Relaxed structures from a DFT study of Nb on Mo's site at the 1/2⟨111⟩ edge dislocation in Mo (Im-3m)

They can include metastable forms and reference structures, such as a clean host or a free molecule. Learned potentials proposed many of the starting structures, and made any amorphous part.

The defect in the dipole's cell (Mo608Nb), relaxed in PBEsol with the first 428 atoms held:
609
Lattice="39.4671 0 0 0.48 30.9928 -2.5555 0 0 7.6665" pbc="T T T"
Mo 0.737 15.525 -1.279
Mo 19.166 15.548 -1.276
Mo 3.352 15.666 -1.283
Mo 16.553 15.688 -1.271
Mo 5.978 15.79 -1.285
Mo 13.926 15.808 -1.269
Mo 8.623 15.868 -1.281
Mo 11.278 15.875 -1.274
Mo 3.249 20.169 -1.292
Mo 16.651 20.191 -1.264
Mo 5.921 20.255 -1.288
Mo 8.605 20.305 -1.281
Mo 11.294 20.31 -1.274
Mo 13.979 20.27 -1.267
Mo 19.516 24.539 -1.283
Mo 39.84 24.508 -1.276
Mo 3.116 24.606 -1.279
Mo 16.776 24.633 -1.279
Mo 5.853 24.684 -1.278
Mo 8.585 24.732 -1.278
Mo 11.314 24.739 -1.277
Mo 14.043 24.704 -1.277
Mo 22.545 28.731 -1.287
Mo 36.798 28.696 -1.271
Mo 39.632 28.833 -1.274
Mo 19.711 28.874 -1.284
Mo 2.982 28.958 -1.275
Mo 16.897 29.002 -1.282
Mo 5.782 29.067 -1.276
Mo 8.563 29.141 -1.276
Mo 14.105 29.103 -1.283
Mo 11.332 29.156 -1.281
Mo 7.921 9.15 -0.061
Mo 0.536 0.027 -0.001
Mo 17.433 0.123 -0.001
Mo 3.369 0.162 -0.002
Mo 6.193 0.287 -0.003
Mo 14.602 0.259 -0.001
Mo 8.998 0.365 -0.001
Mo 11.792 0.355 -0.001
Mo 26 4.092 0.002
Mo 28.751 4.053 -0.001
Mo 31.499 4.063 -0.003
Mo 34.255 4.121 -0.004
Mo 23.237 4.174 0.003
Mo 37.024 4.211 -0.005
Mo 0.342 4.321 -0.009
Mo 20.457 4.281 0.006
Mo 3.151 4.448 -0.015
Mo 17.654 4.41 0.012
Mo 6.005 4.602 -0.018
Mo 14.806 4.567 0.015
Mo 11.882 4.737 0
Mo 8.942 4.756 -0.001
Mo 26.061 8.509 -0.007
Mo 28.769 8.474 -0.003
Mo 31.477 8.481 0.001
Mo 34.185 8.527 0.005
Mo 23.36 8.578 -0.009
Mo 36.887 8.604 0.007
Mo 20.668 8.673 -0.008
Mo 39.581 8.703 0.005
Mo 2.783 8.817 0
Mo 17.996 8.785 -0.003
Mo 15.368 8.926 0.015
Mo 5.402 8.957 -0.021
Mo 10.372 9.237 0.008
Mo 20.845 13.179 -0.012
Mo 39.395 13.207 0.009
Mo 2.541 13.349 0.006
Mo 18.233 13.32 -0.008
Mo 5.145 13.5 0.004
Mo 15.631 13.474 -0.004
Mo 7.76 13.626 0.002
Mo 13.021 13.609 -0.001
Mo 10.391 13.67 0
Mo 2.426 17.883 -0.013
Mo 18.353 17.864 0.012
Mo 5.066 17.995 -0.012
Mo 15.719 17.981 0.014
Mo 7.724 18.072 -0.007
Mo 10.396 18.096 0.002
Mo 13.065 18.064 0.01
Mo 2.286 22.367 -0.008
Mo 15.813 22.448 0.007
Mo 18.508 22.36 0.006
Mo 4.986 22.452 -0.007
Mo 7.693 22.509 -0.004
Mo 10.401 22.529 0.001
Mo 13.109 22.507 0.004
Mo 21.483 26.634 -0.013
Mo 38.8 26.642 0.008
Mo 2.124 26.756 0.004
Mo 18.688 26.756 -0.007
Mo 4.898 26.854 0.002
Mo 7.657 26.924 0.001
Mo 10.407 26.95 0
Mo 13.156 26.926 -0.003
Mo 15.914 26.857 -0.004
Mo 30.145 30.628 -0.002
Mo 27.348 30.669 -0.003
Mo 32.944 30.681 0
Mo 24.531 30.783 -0.001
Mo 35.763 30.797 -0.001
Mo 21.696 30.924 -0.001
Mo 38.594 30.931 -0.001
Mo 12.836 9.119 0.058
Mo 4.847 6.682 1.25
Mo 7.726 6.818 1.226
Mo 30.587 1.847 1.276
Mo 25.041 1.926 1.281
Mo 27.819 1.855 1.279
Mo 33.362 1.905 1.274
Mo 22.242 2.038 1.281
Mo 36.157 2.006 1.274
Mo 38.969 2.127 1.272
Mo 19.421 2.17 1.283
Mo 2.33 2.26 1.269
Mo 16.58 2.319 1.285
Mo 5.179 2.408 1.269
Mo 8.033 2.543 1.271
Mo 13.721 2.477 1.281
Mo 10.875 2.571 1.279
Mo 25.12 6.316 1.276
Mo 27.85 6.268 1.276
Mo 30.578 6.262 1.276
Mo 33.309 6.298 1.277
Mo 22.385 6.396 1.278
Mo 36.044 6.367 1.277
Mo 19.643 6.496 1.283
Mo 38.785 6.46 1.275
Mo 2.066 6.567 1.267
Mo 16.886 6.612 1.296
Mo 14.068 6.742 1.31
Mo 11.056 6.852 1.3
Mo 22.534 10.842 1.262
Mo 38.594 10.906 1.29
Mo 1.764 11.03 1.288
Mo 19.887 10.957 1.265
Mo 17.268 11.093 1.27
Mo 4.369 11.178 1.281
Mo 14.681 11.264 1.281
Mo 6.945 11.353 1.271
Mo 12.107 11.42 1.286
Mo 9.524 11.462 1.274
Mo 1.608 15.573 1.275
Mo 17.425 15.642 1.284
Mo 4.225 15.71 1.271
Mo 6.857 15.822 1.271
Mo 14.804 15.772 1.287
Mo 9.509 15.879 1.276
Mo 12.163 15.86 1.284
Mo 1.477 20.097 1.264
Mo 4.138 20.201 1.263
Mo 14.872 20.248 1.29
Mo 17.538 20.157 1.291
Mo 6.814 20.276 1.27
Mo 9.502 20.311 1.276
Mo 12.19 20.302 1.284
Mo 1.288 24.542 1.279
Mo 4.029 24.635 1.277
Mo 17.689 24.604 1.276
Mo 6.765 24.704 1.276
Mo 9.495 24.739 1.278
Mo 12.223 24.732 1.278
Mo 14.953 24.684 1.278
Mo 23.495 28.68 1.269
Mo 37.745 28.743 1.284
Mo 20.653 28.828 1.27
Mo 1.106 28.876 1.282
Mo 3.917 28.997 1.28
Mo 17.833 28.961 1.272
Mo 6.712 29.097 1.28
Mo 12.255 29.145 1.275
Mo 15.033 29.074 1.272
Mo 9.486 29.154 1.278
Mo 37.95 4.246 2.55
Mo 1.275 4.361 2.545
Mo 4.096 4.495 2.539
Mo 6.971 4.659 2.537
Mo 26.964 8.493 2.55
Mo 21.564 8.639 2.547
Mo 24.26 8.552 2.547
Mo 6.254 9.014 2.521
Mo 8.748 9.203 2.507
Mo 19.102 13.271 2.546
Mo 3.303 17.923 2.542
Mo 5.95 18.025 2.544
Mo 3.185 22.398 2.547
Mo 5.887 22.475 2.549
Mo 19.617 26.718 2.547
Mo 1.48 0.072 2.554
Mo 18.378 0.075 2.554
Mo 4.312 0.206 2.554
Mo 15.544 0.216 2.554
Mo 7.13 0.321 2.553
Mo 12.727 0.331 2.556
Mo 9.93 0.373 2.554
Mo 24.16 4.143 2.558
Mo 26.917 4.074 2.557
Mo 29.666 4.051 2.554
Mo 32.417 4.078 2.552
Mo 35.176 4.148 2.552
Mo 21.386 4.243 2.561
Mo 18.592 4.365 2.566
Mo 15.761 4.51 2.57
Mo 12.871 4.684 2.567
Mo 9.923 4.78 2.555
Mo 29.671 8.472 2.554
Mo 32.38 8.492 2.558
Mo 35.087 8.55 2.561
Mo 37.787 8.635 2.562
Mo 1.008 8.739 2.56
Mo 18.882 8.746 2.551
Mo 3.665 8.86 2.552
Mo 16.235 8.876 2.562
Mo 13.665 9.045 2.599
Mo 11.18 9.222 2.593
Mo 0.801 13.253 2.564
Mo 3.409 13.399 2.561
Mo 16.498 13.422 2.551
Mo 6.015 13.547 2.559
Mo 13.892 13.569 2.553
Mo 8.635 13.652 2.557
Mo 11.269 13.661 2.556
Mo 16.6 17.945 2.569
Mo 13.952 18.041 2.567
Mo 8.614 18.086 2.55
Mo 11.287 18.092 2.56
Mo 16.712 22.421 2.562
Mo 8.596 22.52 2.553
Mo 11.304 22.526 2.557
Mo 14.012 22.491 2.56
Mo 39.732 26.682 2.562
Mo 3.05 26.791 2.558
Mo 16.837 26.826 2.55
Mo 5.819 26.882 2.557
Mo 8.574 26.938 2.556
Mo 11.323 26.948 2.554
Mo 14.074 26.907 2.552
Mo 28.282 30.645 2.554
Mo 31.076 30.636 2.555
Mo 25.472 30.74 2.554
Mo 33.881 30.716 2.556
Mo 36.706 30.841 2.555
Mo 22.642 30.876 2.555
Mo 39.539 30.976 2.555
Mo 28.742 1.844 3.833
Mo 25.969 1.896 3.836
Mo 31.511 1.86 3.83
Mo 34.292 1.935 3.829
Mo 23.177 1.997 3.836
Mo 37.092 2.045 3.829
Mo 20.364 2.124 3.837
Mo 0.443 2.17 3.827
Mo 3.277 2.308 3.824
Mo 17.53 2.267 3.84
Mo 14.674 2.425 3.839
Mo 6.132 2.458 3.825
Mo 8.98 2.568 3.826
Mo 11.822 2.555 3.837
Mo 26.031 6.296 3.831
Mo 28.759 6.262 3.831
Mo 31.488 6.269 3.831
Mo 34.22 6.318 3.832
Mo 23.297 6.366 3.832
Mo 36.957 6.397 3.832
Mo 0.233 6.494 3.828
Mo 20.558 6.461 3.835
Mo 2.987 6.605 3.816
Mo 17.809 6.572 3.845
Mo 5.788 6.724 3.801
Mo 8.73 6.847 3.791
Mo 36.823 10.834 3.845
Mo 20.767 10.916 3.819
Mo 39.476 10.945 3.845
Mo 18.138 11.045 3.824
Mo 2.636 11.076 3.842
Mo 5.231 11.236 3.833
Mo 15.54 11.203 3.832
Mo 7.805 11.399 3.826
Mo 12.967 11.376 3.841
Mo 10.387 11.468 3.835
Mo 2.48 15.62 3.828
Mo 18.296 15.595 3.837
Mo 15.679 15.732 3.841
Mo 5.101 15.752 3.825
Mo 7.739 15.848 3.828
Mo 13.045 15.837 3.841
Mo 10.394 15.881 3.835
Mo 2.362 20.134 3.819
Mo 18.423 20.121 3.846
Mo 5.028 20.23 3.821
Mo 15.762 20.221 3.846
Mo 7.709 20.293 3.827
Mo 10.398 20.313 3.834
Mo 13.085 20.288 3.841
Mo 2.202 24.575 3.833
Mo 18.602 24.572 3.83
Mo 4.942 24.661 3.832
Mo 7.675 24.72 3.832
Mo 10.405 24.741 3.833
Mo 13.133 24.72 3.833
Mo 15.864 24.66 3.832
Mo 35.848 28.646 3.84
Mo 21.598 28.781 3.825
Mo 38.689 28.789 3.839
Mo 2.045 28.918 3.836
Mo 18.771 28.919 3.827
Mo 4.851 29.034 3.835
Mo 15.964 29.04 3.828
Mo 7.638 29.122 3.835
Mo 13.179 29.128 3.829
Mo 10.409 29.159 3.832
Mo 15.018 6.695 3.86
Mo 12.106 6.833 3.881
Mo 19.324 0.027 5.11
Mo 2.425 0.117 5.11
Mo 5.254 0.248 5.109
Mo 16.488 0.17 5.109
Mo 8.065 0.348 5.109
Mo 13.663 0.298 5.111
Mo 10.86 0.369 5.109
Mo 25.081 4.116 5.113
Mo 27.834 4.061 5.111
Mo 30.582 4.054 5.108
Mo 33.335 4.097 5.107
Mo 22.313 4.207 5.115
Mo 36.099 4.179 5.106
Mo 19.526 4.322 5.119
Mo 38.878 4.283 5.103
Mo 2.211 4.403 5.099
Mo 5.047 4.546 5.093
Mo 16.71 4.458 5.126
Mo 13.843 4.626 5.127
Mo 7.948 4.712 5.099
Mo 10.895 4.772 5.108
Mo 25.16 8.528 5.103
Mo 27.866 8.482 5.106
Mo 30.574 8.474 5.11
Mo 33.283 8.508 5.114
Mo 22.462 8.607 5.102
Mo 35.988 8.576 5.117
Mo 19.774 8.708 5.104
Mo 38.685 8.668 5.117
Mo 1.898 8.776 5.114
Mo 17.114 8.829 5.112
Mo 4.54 8.907 5.101
Mo 14.512 8.981 5.139
Mo 7.095 9.082 5.061
Mo 9.574 9.234 5.087
Mo 19.972 13.224 5.099
Mo 38.521 13.163 5.121
Mo 1.672 13.3 5.119
Mo 4.277 13.45 5.115
Mo 17.365 13.37 5.104
Mo 14.762 13.523 5.107
Mo 6.886 13.59 5.114
Mo 12.146 13.64 5.111
Mo 9.513 13.667 5.112
Mo 1.55 17.84 5.099
Mo 17.478 17.906 5.124
Mo 4.184 17.96 5.098
Mo 14.837 18.013 5.123
Mo 6.836 18.051 5.101
Mo 9.504 18.094 5.109
Mo 12.177 18.081 5.118
Mo 1.388 22.334 5.103
Mo 4.085 22.426 5.103
Mo 17.611 22.392 5.118
Mo 6.79 22.494 5.105
Mo 9.499 22.527 5.11
Mo 12.207 22.519 5.113
Mo 14.913 22.471 5.117
Mo 1.196 26.72 5.116
Mo 20.548 26.677 5.101
Mo 3.974 26.824 5.113
Mo 17.761 26.792 5.105
Mo 6.739 26.905 5.112
Mo 9.491 26.947 5.111
Mo 12.239 26.94 5.108
Mo 14.993 26.884 5.107
Mo 29.214 30.631 5.111
Mo 26.411 30.701 5.109
Mo 32.009 30.654 5.112
Mo 23.587 30.829 5.11
Mo 34.821 30.755 5.111
Mo 37.65 30.886 5.111
Mo 20.75 30.972 5.11
Mo 12.011 9.179 5.168
Mo 6.746 6.771 6.35
Mo 29.665 1.842 6.388
Mo 26.895 1.872 6.391
Mo 32.435 1.88 6.385
Mo 24.11 1.959 6.391
Mo 35.223 1.969 6.385
Mo 21.304 2.08 6.392
Mo 38.03 2.085 6.383
Mo 1.385 2.214 6.382
Mo 18.477 2.218 6.394
Mo 4.227 2.357 6.38
Mo 15.628 2.372 6.396
Mo 7.084 2.505 6.384
Mo 12.77 2.521 6.391
Mo 9.927 2.575 6.386
Mo 24.209 6.34 6.387
Mo 26.94 6.28 6.386
Mo 29.668 6.26 6.387
Mo 32.398 6.281 6.387
Mo 35.132 6.341 6.387
Mo 21.472 6.427 6.389
Mo 37.871 6.428 6.387
Mo 1.149 6.53 6.381
Mo 18.727 6.533 6.397
Mo 3.913 6.644 6.367
Mo 15.956 6.653 6.412
Mo 13.098 6.794 6.433
Mo 9.837 6.851 6.375
Mo 21.649 10.878 6.373
Mo 37.71 10.868 6.401
Mo 0.888 10.987 6.401
Mo 19.011 11 6.377
Mo 3.505 11.125 6.396
Mo 16.403 11.146 6.383
Mo 6.089 11.297 6.385
Mo 13.826 11.325 6.396
Mo 8.665 11.438 6.381
Mo 11.248 11.452 6.396
Nb 29.684 19.538 -1.281
Mo 27.085 19.625 -1.284
Mo 32.284 19.605 -1.276
Mo 24.529 19.795 -1.275
Mo 34.841 19.767 -1.283
Mo 37.438 19.927 -1.29
Mo 21.93 19.953 -1.268
Mo 0.596 20.057 -1.292
Mo 19.305 20.083 -1.265
Mo 27.972 24.176 -1.331
Mo 25.057 24.305 -1.306
Mo 22.264 24.427 -1.292
Mo 37.088 24.398 -1.264
Mo 28.252 28.446 -1.283
Mo 31.095 28.435 -1.273
Mo 33.945 28.546 -1.272
Mo 25.4 28.574 -1.285
Mo 31.351 24.164 -1.228
Mo 34.287 24.28 -1.249
Mo 28.785 12.907 -0.006
Mo 31.459 12.913 0.003
Mo 26.12 12.958 -0.013
Mo 34.124 12.975 0.009
Mo 23.472 13.053 -0.015
Mo 36.769 13.079 0.011
Mo 28.799 17.326 0.005
Mo 31.442 17.342 -0.002
Mo 26.177 17.428 0.004
Mo 34.06 17.452 -0.006
Mo 23.572 17.576 0.004
Mo 36.664 17.604 -0.008
Mo 20.969 17.727 0.009
Mo 39.272 17.75 -0.011
Mo 28.891 21.8 -0.028
Mo 31.325 21.807 0.046
Mo 26.403 21.954 -0.043
Mo 33.82 21.991 0.03
Mo 23.835 22.123 -0.008
Mo 36.409 22.142 0
Mo 21.189 22.253 0.003
Mo 39.066 22.264 -0.007
Mo 30.153 26.225 -0.001
Mo 27.205 26.316 -0.014
Mo 33.108 26.347 0.017
Mo 24.313 26.489 -0.017
Mo 35.98 26.509 0.014
Mo 26.006 24.258 1.242
Mo 27.882 10.698 1.27
Mo 30.571 10.688 1.277
Mo 33.258 10.725 1.285
Mo 25.2 10.751 1.264
Mo 35.935 10.801 1.29
Mo 27.91 15.141 1.268
Mo 30.566 15.117 1.279
Mo 25.266 15.225 1.267
Mo 33.217 15.177 1.285
Mo 35.847 15.292 1.283
Mo 22.646 15.356 1.271
Mo 38.463 15.43 1.279
Mo 20.035 15.499 1.277
Mo 30.554 19.539 1.289
Mo 27.961 19.58 1.281
Mo 25.387 19.734 1.278
Mo 33.131 19.651 1.279
Mo 35.704 19.825 1.27
Mo 22.802 19.905 1.284
Mo 20.183 20.042 1.289
Mo 38.309 19.973 1.265
Mo 29.022 24.153 1.259
Mo 32.356 24.187 1.33
Mo 35.229 24.321 1.303
Mo 23.187 24.387 1.258
Mo 38.008 24.435 1.286
Mo 20.43 24.503 1.271
Mo 29.2 28.43 1.275
Mo 26.354 28.522 1.272
Mo 32.043 28.461 1.282
Mo 34.897 28.596 1.284
Mo 27.005 12.932 2.544
Mo 24.352 13.017 2.54
Mo 21.718 13.135 2.542
Mo 32.317 17.372 2.549
Mo 34.928 17.503 2.548
Mo 37.532 17.654 2.546
Mo 0.677 17.795 2.544
Mo 29.694 21.769 2.546
Mo 27.229 21.884 2.498
Mo 24.7 22.072 2.539
Mo 0.492 22.299 2.548
Mo 25.267 26.433 2.538
Mo 22.42 26.589 2.541
Mo 29.677 12.905 2.552
Mo 32.349 12.927 2.561
Mo 35.007 13.006 2.566
Mo 37.647 13.12 2.566
Mo 29.681 17.325 2.552
Mo 27.046 17.385 2.557
Mo 24.438 17.524 2.559
Mo 21.837 17.678 2.562
Mo 19.226 17.819 2.566
Mo 32.151 21.857 2.611
Mo 34.67 22.046 2.572
Mo 22.074 22.214 2.556
Mo 37.29 22.186 2.553
Mo 19.404 22.326 2.561
Mo 31.138 26.249 2.554
Mo 28.194 26.263 2.555
Mo 34.073 26.403 2.572
Mo 36.925 26.555 2.568
Mo 26.093 10.729 3.821
Mo 28.778 10.689 3.828
Mo 31.467 10.696 3.835
Mo 34.153 10.746 3.842
Mo 23.421 10.808 3.818
Mo 28.791 15.12 3.826
Mo 31.448 15.135 3.837
Mo 26.143 15.188 3.821
Mo 34.095 15.212 3.84
Mo 23.517 15.309 3.825
Mo 36.72 15.337 3.837
Mo 20.905 15.451 3.83
Mo 39.334 15.478 3.833
Mo 28.814 19.546 3.815
Mo 31.408 19.566 3.825
Mo 26.24 19.673 3.828
Mo 33.984 19.707 3.83
Mo 23.666 19.852 3.838
Mo 36.568 19.879 3.824
Mo 21.059 19.998 3.843
Mo 39.185 20.016 3.819
Mo 26.975 24.207 3.785
Mo 30.265 24.153 3.845
Mo 24.118 24.347 3.808
Mo 21.346 24.465 3.824
Mo 38.925 24.473 3.838
Mo 30.148 28.428 3.835
Mo 27.305 28.479 3.828
Mo 32.992 28.499 3.837
Mo 24.447 28.627 3.825
Mo 33.331 24.233 3.872
Mo 36.163 24.359 3.853
Mo 27.895 12.917 5.102
Mo 30.568 12.905 5.111
Mo 25.234 12.984 5.097
Mo 33.236 12.95 5.118
Mo 35.889 13.041 5.122
Mo 22.593 13.093 5.096
Mo 30.562 17.32 5.1
Mo 27.92 17.352 5.107
Mo 33.187 17.411 5.103
Mo 25.305 17.472 5.113
Mo 22.705 17.628 5.117
Mo 35.796 17.553 5.104
Mo 38.4 17.702 5.101
Mo 20.098 17.774 5.12
Mo 28.055 21.826 5.053
Mo 30.491 21.791 5.124
Mo 25.554 22.019 5.082
Mo 35.532 22.096 5.118
Mo 22.956 22.17 5.109
Mo 38.174 22.226 5.106
Mo 20.298 22.291 5.116
Mo 29.182 26.231 5.111
Mo 32.131 26.294 5.122
Mo 26.231 26.374 5.093
Mo 23.364 26.541 5.095
Mo 35.03 26.458 5.127
Mo 37.865 26.6 5.122
Mo 32.974 21.924 5.154
Mo 26.987 10.711 6.379
Mo 29.674 10.687 6.386
Mo 32.363 10.707 6.393
Mo 24.31 10.779 6.373
Mo 35.044 10.772 6.4
Mo 29.678 15.114 6.385
Mo 32.335 15.149 6.394
Mo 27.024 15.158 6.378
Mo 24.391 15.266 6.379
Mo 34.972 15.25 6.395
Mo 21.775 15.403 6.384
Mo 37.592 15.383 6.391
